Relaxed structures from a DFT study of the gas-phase abstraction YCl3 + H → YCl2 + HCl

They can include metastable forms and fragments. Learned potentials proposed many of the starting structures.

A free molecule (2 Cl and 1 Y atoms, doublet), relaxed in ωB97X-D3(BJ):
3
pbc="F F F"
Y -0.369 -0.212 0.559
Cl 1.762 0.83 1.037
Cl -1.393 -0.618 -1.596

The reactants' complex (3 Cl, 1 H and 1 Y atoms, doublet), relaxed in ωB97X-D3(BJ):
5
pbc="F F F"
Y -0.18 0.256 -0.201
Cl 0.296 2.61 0.178
Cl 1.699 -1.39 -0.1
Cl -2.239 -0.379 -1.329
H 0.423 -1.096 1.453
